Relaxed structures: AtCl3

In AtCl3, one Cl atom in 24 (site 3 of 3) was replaced by O or Br. All runs used one cell of 32 atoms, in which the atoms and the lattice relaxed.

AtCl3 (Cmc21), relaxed in r2SCAN+D3(BJ) (VASP):
{"group": "Cmc2_1", "cell": {"a": 6.628, "b": 9.901, "c": 7.647}, "sites": [["At", "4a", 0, 0.1701, 0.9847], ["Cl", "4a", 0, 0.0777, 0.3257], ["Cl", "4a", 0, 0.2769, 0.6952], ["Cl", "4a", 0, 0.3932, 0.1295]]}

AtCl3 (Cmc21), relaxed in rev-vdW-DF2 (VASP):
{"group": "Cmc2_1", "cell": {"a": 6.576, "b": 9.881, "c": 7.643}, "sites": [["At", "4a", 0, 0.1704, 0.9845], ["Cl", "4a", 0, 0.0806, 0.3284], ["Cl", "4a", 0, 0.2775, 0.6915], ["Cl", "4a", 0, 0.3962, 0.1308]]}

O substituting for Cl (site 3 of 3) in AtCl3 (Cmc21), 1 in 24, spin-polarized, relaxed in r2SCAN+D3(BJ) (VASP):
32
Lattice="-6.7008 0.0623 -7.3648 6.7008 0.0623 -7.3648 -6.7008 -10.1625 0.0809" pbc="T T T"
Cl -0.011 -0.611 -12.39
Cl -3.35 -5.711 -12.248
At -6.677 -8.299 -11.117
At -3.35 -3.243 -11.088
Cl -6.642 -6.177 -9.869
Cl -0.059 -6.177 -9.869
Cl -3.35 -1.095 -9.854
Cl 0.058 -2.849 -9.741
Cl -3.35 -8.086 -9.553
Cl -6.765 -9.42 -8.597
Cl -3.35 -4.344 -8.59
At -10.051 -6.724 -7.476
At -6.761 -1.727 -7.542
At 0.061 -1.727 -7.542
At -3.35 -6.843 -7.402
Cl -10.051 -8.911 -6.341
Cl -6.772 -3.891 -6.343
Cl 0.071 -3.891 -6.343
Cl -3.35 -8.965 -6.137
Cl -6.723 -7.199 -5.909
Cl 0.023 -7.199 -5.909
Cl 3.35 -2.128 -5.885
Cl -3.35 -2.001 -5.928
Cl -3.35 -5.617 -5.043
Cl 0.011 -0.674 -5.026
At -6.725 -8.361 -3.752
At -3.35 -2.986 -3.673
O -3.35 -1.347 -2.705
Cl -0.058 -2.912 -2.376
Cl -3.35 -7.85 -2.319
Cl -3.35 -4.289 -1.255
Cl -6.637 -9.483 -1.232

O substituting for Cl (site 3 of 3) in AtCl3 (Cmc21), 1 in 24, spin-polarized, relaxed in rev-vdW-DF2 (VASP):
32
Lattice="-6.6849 0.0809 -7.2496 6.6849 0.0809 -7.2496 -6.6849 -10.2565 0.1045" pbc="T T T"
Cl -0.038 -0.581 -12.191
Cl -3.342 -5.735 -12.012
At -6.653 -8.335 -10.938
At -3.342 -3.226 -10.92
O 3.342 -1.25 -9.803
Cl 0.066 -2.911 -9.664
Cl -6.608 -6.222 -9.629
Cl -0.077 -6.222 -9.629
Cl -3.342 -1.078 -9.636
Cl -3.342 -8.201 -9.413
Cl -6.778 -9.503 -8.43
Cl -3.342 -4.362 -8.427
At -6.76 -1.752 -7.458
At 0.075 -1.752 -7.458
At -10.027 -6.79 -7.364
At -3.342 -6.891 -7.273
Cl -10.027 -8.986 -6.184
Cl -6.769 -3.915 -6.208
Cl 0.084 -3.915 -6.208
Cl -3.342 -9.013 -5.959
Cl -3.342 -1.934 -5.872
Cl -6.709 -7.203 -5.845
Cl 0.024 -7.203 -5.845
Cl 3.342 -2.077 -5.83
Cl -3.342 -5.611 -4.931
Cl 0.038 -0.662 -4.942
At -6.717 -8.416 -3.689
At -3.342 -2.952 -3.596
Cl -0.066 -2.992 -2.414
Cl -3.342 -7.966 -2.334
Cl -6.592 -9.584 -1.18
Cl -3.342 -4.362 -1.199

Br substituting for Cl (site 3 of 3) in AtCl3 (Cmc21), 1 in 24, relaxed in r2SCAN+D3(BJ) (VASP):
32
Lattice="-6.6405 -0.0112 -7.6603 6.6405 -0.0112 -7.6603 -6.6405 -9.9047 -0.0144" pbc="T T T"
Cl -3.32 -5.731 -12.848
Cl 0.002 -0.791 -12.82
At -6.652 -8.239 -11.622
At -3.32 -3.284 -11.616
Cl -6.659 -6.023 -10.533
Cl 0.018 -6.023 -10.533
Cl -3.32 -1.07 -10.525
Br 3.32 -0.948 -10.459
Cl -3.32 -7.655 -10.03
Cl -0.014 -2.761 -9.98
Cl -6.659 -9.151 -9.007
Cl -3.32 -4.186 -8.999
At -9.961 -6.665 -7.781
At -3.32 -6.641 -7.781
At -6.63 -1.697 -7.767
At -0.01 -1.697 -7.767
Cl -9.961 -8.872 -6.671
Cl -3.32 -8.876 -6.735
Cl -6.641 -3.904 -6.659
Cl 0.001 -3.904 -6.659
Cl -6.64 -7.181 -6.184
Cl 0 -7.181 -6.184
Cl -3.32 -2.267 -6.17
Cl 3.32 -2.212 -6.172
Cl -3.32 -5.778 -5.191
Cl -0.002 -0.78 -5.159
At -6.629 -8.227 -3.962
At -3.32 -3.291 -3.937
Cl -3.32 -7.7 -2.341
Cl 0.014 -2.75 -2.319
Cl -6.622 -9.14 -1.347
Cl -3.32 -4.194 -1.32

Br substituting for Cl (site 3 of 3) in AtCl3 (Cmc21), 1 in 24, relaxed in rev-vdW-DF2 (VASP):
32
Lattice="-6.612 -0.0182 -7.6656 6.612 -0.0182 -7.6656 -6.612 -9.8852 -0.0235" pbc="T T T"
Cl -3.306 -5.757 -12.845
Cl 0.001 -0.827 -12.814
At -6.623 -8.23 -11.641
At -3.306 -3.284 -11.626
Cl -6.627 -5.993 -10.533
Cl 0.015 -5.993 -10.533
Cl -3.306 -1.049 -10.515
Br 3.306 -0.921 -10.457
Cl -3.306 -7.669 -10.069
Cl -0.013 -2.773 -10.014
Cl -6.63 -9.112 -9.009
Cl -3.306 -4.165 -8.993
At -9.918 -6.657 -7.797
At -3.306 -6.643 -7.791
At -6.603 -1.703 -7.777
At -0.009 -1.703 -7.777
Cl -9.918 -8.888 -6.675
Cl -3.306 -8.902 -6.737
Cl -6.614 -3.933 -6.653
Cl 0.002 -3.933 -6.653
Cl -6.614 -7.166 -6.221
Cl 0.002 -7.166 -6.221
Cl -3.306 -2.257 -6.203
Cl 3.306 -2.208 -6.203
Cl -3.306 -5.794 -5.194
Cl -0.001 -0.809 -5.148
At -6.601 -8.212 -3.975
At -3.306 -3.284 -3.945
Cl -3.306 -7.694 -2.374
Cl 0.013 -2.755 -2.348
Cl -6.594 -9.094 -1.343
Cl -3.306 -4.15 -1.306
